Relaxed surfaces of Fe3NiAl4 (P4/mmm)

Miller indices refer to the conventional cell with roughly a = 2.7 Å, c = 14.1 Å. A slab's termination, or an adsorbate's site, needn't be the most stable one. Unless it was free, the lattice is the bulk crystal's, which may come from another functional.

A (104) slab (24 Al, 18 Fe and 6 Ni atoms, net moment 13.1 μB), relaxed in r2SCAN:
48
Lattice="2.6688 0 0 0 17.7032 0 0 0 24.9888" pbc="T T F"
Al 1.334 7.73 6.828
Al 1.334 12.194 7.015
Al 1.334 3.553 7.078
Ni 0 5.666 7.137
Al 1.334 16.683 7.082
Fe 0 9.917 7.236
Fe 0 1.234 7.388
Fe 0 14.413 7.384
Al 1.334 6.087 9.083
Ni 0 3.997 9.221
Fe 0 8.33 9.19
Al 1.334 10.634 9.272
Al 1.334 1.967 9.406
Fe 0 12.88 9.364
Al 1.334 15.169 9.412
Fe 0 17.4 9.395
Al 1.334 4.478 11.248
Fe 0 6.725 11.284
Ni 0 2.41 11.432
Al 1.334 8.993 11.361
Al 1.334 0.322 11.543
Fe 0 11.258 11.458
Al 1.334 13.534 11.521
Fe 0 15.784 11.588
Al 1.334 2.898 13.446
Fe 0 5.139 13.401
Al 1.334 7.389 13.468
Fe 0 9.665 13.53
Ni 0 0.81 13.557
Al 1.334 11.929 13.628
Fe 0 14.198 13.705
Al 1.334 16.445 13.741
Al 1.334 1.253 15.582
Fe 0 3.523 15.593
Al 1.334 5.753 15.577
Fe 0 8.043 15.625
Al 1.334 10.289 15.717
Fe 0 12.593 15.798
Ni 0 16.926 15.768
Al 1.334 14.835 15.906
Fe 0 1.985 17.6
Fe 0 6.51 17.605
Fe 0 11.006 17.753
Al 1.334 4.239 17.907
Ni 0 15.257 17.852
Al 1.334 17.369 17.911
Al 1.334 8.728 17.973
Al 1.334 13.193 18.161

A (110) slab (24 Al, 18 Fe and 6 Ni atoms, net moment 13.8 μB), relaxed in r2SCAN:
48
Lattice="3.7742 0 0 0 14.1225 0 0 0 23.5756" pbc="T T F"
Al 1.893 5.531 6.865
Al 1.893 8.58 6.865
Al 1.893 1.79 6.977
Al 1.893 12.321 6.977
Ni 0.006 7.055 7.081
Fe 0.006 3.656 7.196
Fe 0.006 10.455 7.196
Fe 0.006 14.117 7.268
Fe 1.893 3.671 8.92
Al 0.006 5.5 8.885
Al 0.006 8.611 8.885
Fe 1.893 10.44 8.92
Al 0.006 1.833 8.968
Ni 1.893 7.055 8.952
Al 0.006 12.278 8.968
Fe 1.893 14.117 9.032
Al 1.893 1.861 10.835
Fe 0.006 3.68 10.798
Al 1.894 5.455 10.808
Ni 0.006 7.055 10.831
Al 1.894 8.656 10.808
Fe 0.006 10.43 10.798
Al 1.893 12.249 10.835
Fe 0.006 14.117 10.844
Al 0.006 1.861 12.687
Fe 1.894 3.681 12.725
Al 0.007 5.455 12.714
Ni 1.894 7.055 12.691
Al 0.007 8.656 12.714
Fe 1.894 10.43 12.725
Al 0.006 12.249 12.687
Fe 1.894 14.117 12.679
Fe 0.006 14.117 14.491
Al 1.894 1.834 14.554
Fe 0.007 3.671 14.602
Al 1.894 5.5 14.637
Ni 0.007 7.055 14.569
Al 1.894 8.611 14.637
Fe 0.007 10.44 14.602
Al 1.894 12.277 14.554
Fe 1.894 3.657 16.326
Fe 1.894 10.454 16.326
Fe 1.894 14.117 16.254
Ni 1.894 7.055 16.441
Al 0.007 1.791 16.544
Al 0.007 12.32 16.544
Al 0.007 5.531 16.657
Al 0.007 8.58 16.657

A (103) slab (20 Al, 15 Fe and 5 Ni atoms, net moment 11.2 μB), relaxed in r2SCAN with the first 16 atoms held:
40
Lattice="2.6688 0 0 0 16.2341 0 0 0 25.4863" pbc="T T F"
Al 1.334 6.873 10.441
Ni 0 4.827 10.814
Al 1.334 2.78 11.188
Fe 0 0.539 11.451
Al 1.334 14.529 11.713
Fe 0 12.286 11.975
Al 1.334 10.042 12.237
Fe 0 7.798 12.499
Al 1.334 5.557 12.762
Ni 0 3.51 13.136
Al 1.334 1.464 13.51
Fe 0 15.457 13.773
Al 1.334 13.213 14.035
Fe 0 10.969 14.297
Al 1.334 8.725 14.559
Fe 0 6.482 14.82
Al 1.334 0.829 7.13
Al 1.334 12.584 7.456
Fe 0 14.821 7.529
Al 1.334 8.187 7.917
Fe 0 10.384 8.013
Ni 0 6.234 8.551
Al 1.334 4.178 8.724
Fe 0 1.934 9.125
Al 1.334 15.887 9.447
Fe 0 13.6 9.677
Al 1.334 11.371 9.921
Fe 0 9.096 10.171
Al 1.334 4.236 15.08
Ni 0 2.238 15.461
Al 1.334 0.189 15.864
Fe 0 14.207 16.079
Al 1.334 11.853 16.447
Fe 0 9.655 16.483
Fe 0 5.215 16.985
Al 1.334 7.46 17.028
Al 1.334 2.997 17.557
Ni 0 0.933 17.722
Fe 0 13.089 18.239
Al 1.334 15.254 18.383

A (102) slab (20 Al, 15 Fe and 5 Ni atoms, net moment 11.8 μB), relaxed in r2SCAN:
40
Lattice="2.6688 0 0 0 15.0975 0 0 0 26.7035" pbc="T T F"
Fe 0 9.636 7.257
Al 1.334 7.47 7.405
Al 1.334 0.318 7.908
Ni 0 5.656 8.301
Fe 0 13.322 8.629
Al 1.334 3.68 8.815
Al 1.334 11.141 8.838
Fe 0 8.817 9.537
Fe 0 1.636 9.674
Al 1.334 6.616 10.054
Al 1.334 14.597 10.422
Ni 0 4.612 10.755
Fe 0 12.321 10.895
Al 1.334 10.12 11.392
Al 1.334 2.728 11.543
Fe 0 7.892 11.961
Fe 0 0.619 12.337
Al 1.334 5.678 12.55
Al 1.334 13.515 12.838
Ni 0 3.775 13.352
Fe 0 11.323 13.352
Al 1.334 9.131 13.865
Al 1.334 1.871 14.153
Fe 0 6.93 14.367
Fe 0 14.755 14.742
Al 1.334 4.821 15.16
Al 1.334 12.527 15.312
Fe 0 10.326 15.808
Ni 0 2.937 15.948
Al 1.334 8.05 16.281
Al 1.334 0.933 16.65
Fe 0 5.913 17.03
Fe 0 13.83 17.166
Al 1.334 3.87 17.888
Al 1.334 11.506 17.865
Fe 0 9.325 18.074
Ni 0 1.894 18.402
Al 1.334 7.231 18.795
Al 1.334 0.079 19.298
Fe 0 13.01 19.447
